Relaxed surfaces of Si2GdNaN4 (I-4)

Miller indices refer to the conventional cell with roughly a = 5.2 Å, c = 7.1 Å. A slab's termination, or an adsorbate's site, needn't be the most stable one. Unless it was free, the lattice is the bulk crystal's, which may come from another functional.

A (101) slab (6 Gd, 24 N, 6 Na and 12 Si atoms, net moment 42 μB), relaxed in r2SCAN with the first 18 atoms held:
48
Lattice="5.0666 0 0 0.2057 8.8912 0 0 0 27.8651" pbc="T T F"
Na 0.309 2.821 11.852
Na 2.945 7.267 11.852
N 1.165 0.825 12.803
N 3.802 5.27 12.803
Si 2.842 1.319 12.892
Si 0.411 5.765 12.892
N 1.295 4.337 13.386
N 3.931 8.783 13.386
Si 2.945 4.263 13.933
Si 0.514 8.708 13.933
N 3.265 2.557 14.055
N 0.834 7.003 14.055
Gd 0.411 2.76 14.973
Gd 3.048 7.206 14.973
N 0.782 0.44 15.486
N 3.418 4.886 15.486
Na 2.945 1.258 16.013
Na 0.514 5.704 16.013
Na 2.515 4.599 7.739
N 3.467 2.714 8.738
N 1.067 7.153 8.698
Si 5.075 2.876 9.081
Si 2.649 7.347 9.108
N 0.74 4.338 9.369
N 3.603 6.011 9.425
N 0.967 1.617 9.545
Si 0.259 5.968 9.639
Si 2.676 1.543 9.747
N 3.267 8.753 9.715
Gd 0.328 8.799 10.824
Gd 2.675 4.391 10.933
N 3.233 2.028 11.319
N 0.819 6.341 11.263
N 1.428 3.603 16.863
Si 3.072 4.116 17.019
N 4.013 8.194 16.981
Si 0.664 8.681 17.093
N 3.983 2.703 17.438
N 1.523 7.199 17.432
Si 0.52 2.791 18.143
N 3.54 5.388 18.108
Si 3.128 7.061 18.066
N 0.909 1.025 18.267
Gd 3.269 0.799 19.011
Gd 0.419 5.905 19.229
N 0.634 3.705 19.598
N 3.633 7.603 19.614
Na 3.104 3.962 20.015

A (100) slab (5 Gd, 20 N, 5 Na and 10 Si atoms, net moment 35 μB), relaxed in r2SCAN:
40
Lattice="5.1684 0 0 0 7.0183 0 0 0 28.2775" pbc="T T F"
Na 2.863 6.106 7.444
N 0.404 5.462 7.955
N 4.393 1.132 8.167
Gd 0.324 3.545 8.882
Si 0.212 6.872 8.888
Si 3.139 1.489 9.178
N 1.691 0.718 9.4
N 3.427 2.779 10.203
N 4.596 6.506 10.445
N 1.244 4.394 10.81
Na 0.02 1.683 11.489
Si 2.557 3.533 11.542
Si 5.16 5.313 11.571
Gd 2.571 6.786 11.557
N 3.779 4.532 12.275
N 1.827 2.587 12.825
N 0.791 5.967 12.956
N 3.884 0.847 13.351
Si 2.584 1.7 14.139
Gd 0 3.599 14.139
Na 2.584 5.205 14.139
Si 0 6.967 14.139
N 1.284 0.847 14.926
N 4.377 5.967 15.321
N 3.342 2.587 15.453
N 1.39 4.532 16.003
Si 2.611 3.533 16.736
Si 0.009 5.313 16.706
Gd 2.597 6.786 16.721
Na 5.148 1.683 16.788
N 3.925 4.394 17.468
N 0.573 6.506 17.833
N 1.742 2.779 18.075
N 3.478 0.718 18.878
Si 2.03 1.489 19.1
Gd 4.845 3.545 19.395
Si 4.957 6.872 19.389
N 0.775 1.132 20.111
N 4.765 5.462 20.322
Na 2.306 6.106 20.834

A (101) slab (3 Gd, 12 N, 3 Na and 6 Si atoms, net moment 21 μB), relaxed in r2SCAN with the first 8 atoms held:
24
Lattice="5.0666 0 0 2.4304 4.4456 0 0 0 26.914" pbc="T T F"
N 4.902 1.418 11.852
Si 5.272 3.126 11.941
N 1.882 3.217 12.435
Si 0.309 0.183 12.981
N 4.389 4.091 13.104
Gd 2.842 1.685 14.022
N 5.055 0.897 14.535
Na 5.375 3.187 15.062
N 1.855 0.017 7.896
Si 2.514 1.505 8.102
N 4.09 1.733 8.545
N 1.569 2.75 8.644
Si 4.991 3.175 8.771
Gd 0.136 0.122 9.688
N 4.877 3.813 10.406
Na 2.74 1.652 10.901
Si 0.446 0.297 16.096
N 2.415 3.05 16.185
N 2.14 0.376 16.53
Si 2.96 1.75 17.249
N 4.652 1.282 17.301
Gd 5.742 3.264 17.954
N 2.431 2.219 18.831
Na 0.777 0.378 19.289

A (110) slab (3 Gd, 12 N, 3 Na and 6 Si atoms, net moment 21 μB), relaxed in r2SCAN with the first 8 atoms held:
24
Lattice="5.0666 0 0 -0.2057 5.0624 0 0 0 25.2444" pbc="T T F"
N 4.644 1.661 11.345
Si 0 0 11.7
Gd 2.43 2.531 11.7
N 1.471 4.708 12.056
N 3.977 4.656 13.155
Si 2.533 0 13.528
Na -0.103 2.531 13.528
N 2.06 1.632 13.9
N 2.396 4.254 7.603
Gd 4.645 4.91 7.94
Si 2.591 2.779 8.32
N 4.129 2.041 8.376
N 1.55 2.147 9.459
Na 2.468 0.065 9.89
Si -0.093 2.494 9.877
N 4.541 4.176 10.123
N 1.946 4.171 14.953
Si 2.385 2.544 15.375
Gd 0.083 0.175 15.541
N 4.047 2.271 15.701
N 1.445 1.918 16.684
Si 0.032 2.804 16.912
N 4.847 4.282 17.553
Na 2.233 4.947 17.814

A (102) slab (8 Gd, 32 N, 8 Na and 16 Si atoms, net moment 56 μB), relaxed in r2SCAN with the first 30 atoms held:
64
Lattice="5.1684 0 0 0 12.4943 0 0 0 26.1193" pbc="T T F"
N 0.777 4.493 10.843
N 1.807 10.76 10.829
Na 2.584 2.957 10.859
Gd 2.584 6.08 10.859
Si 2.584 9.204 10.859
Si 2.584 12.327 10.859
N 1.304 0.985 11.171
N 3.865 12.193 12.045
Si 0 0.819 12.311
N 4.391 2.375 12.281
Si 0 3.942 12.311
Na 0 7.066 12.311
N 3.362 8.602 12.294
Gd 0 10.189 12.311
N 3.888 5.094 12.623
N 1.28 3.808 13.496
N 0.777 0.217 13.746
N 1.807 6.484 13.733
Gd 2.584 1.804 13.762
Si 2.584 4.928 13.762
Si 2.584 8.051 13.762
Na 2.584 11.175 13.762
N 1.304 9.203 14.075
N 3.865 7.917 14.948
Na 0 2.79 15.214
N 3.362 4.326 15.197
Gd 0 5.913 15.214
Si 0 9.037 15.214
N 4.391 10.593 15.184
Si 0 12.161 15.214
Na 2.614 7.11 7.721
N 1.221 12.186 7.7
N 0.871 8.817 8.01
Gd 2.398 10.23 7.97
N 1.852 2.432 8.085
Si 2.276 0.81 8.199
Si 2.492 3.947 8.307
N 1.52 5.259 8.411
N 4.036 3.958 8.916
Si 0.068 5.163 9.346
Na 5.096 11.248 9.312
N 3.414 0.424 9.395
N 4.41 6.644 9.449
Si 0.035 8.219 9.392
Gd 5.131 1.989 9.477
N 3.871 9.347 9.713
N 1.257 8.094 10.68
N 3.936 0.819 15.594
N 1.819 2.186 16.443
N 1.261 12.039 16.417
Gd 2.503 9.986 16.579
Si 2.576 0.652 16.71
Si 2.613 3.692 16.667
N 0.712 8.378 16.676
N 1.365 4.814 17.136
Si 4.614 7.969 17.724
N 4.009 3.467 17.76
Si 5.024 4.784 17.832
Gd 5.118 1.301 17.854
N 4.453 6.327 18.022
Na 2.129 6.837 18.092
N 3.247 0.253 18.23
N 3.501 9.002 18.321
Na 3.632 10.911 19.489
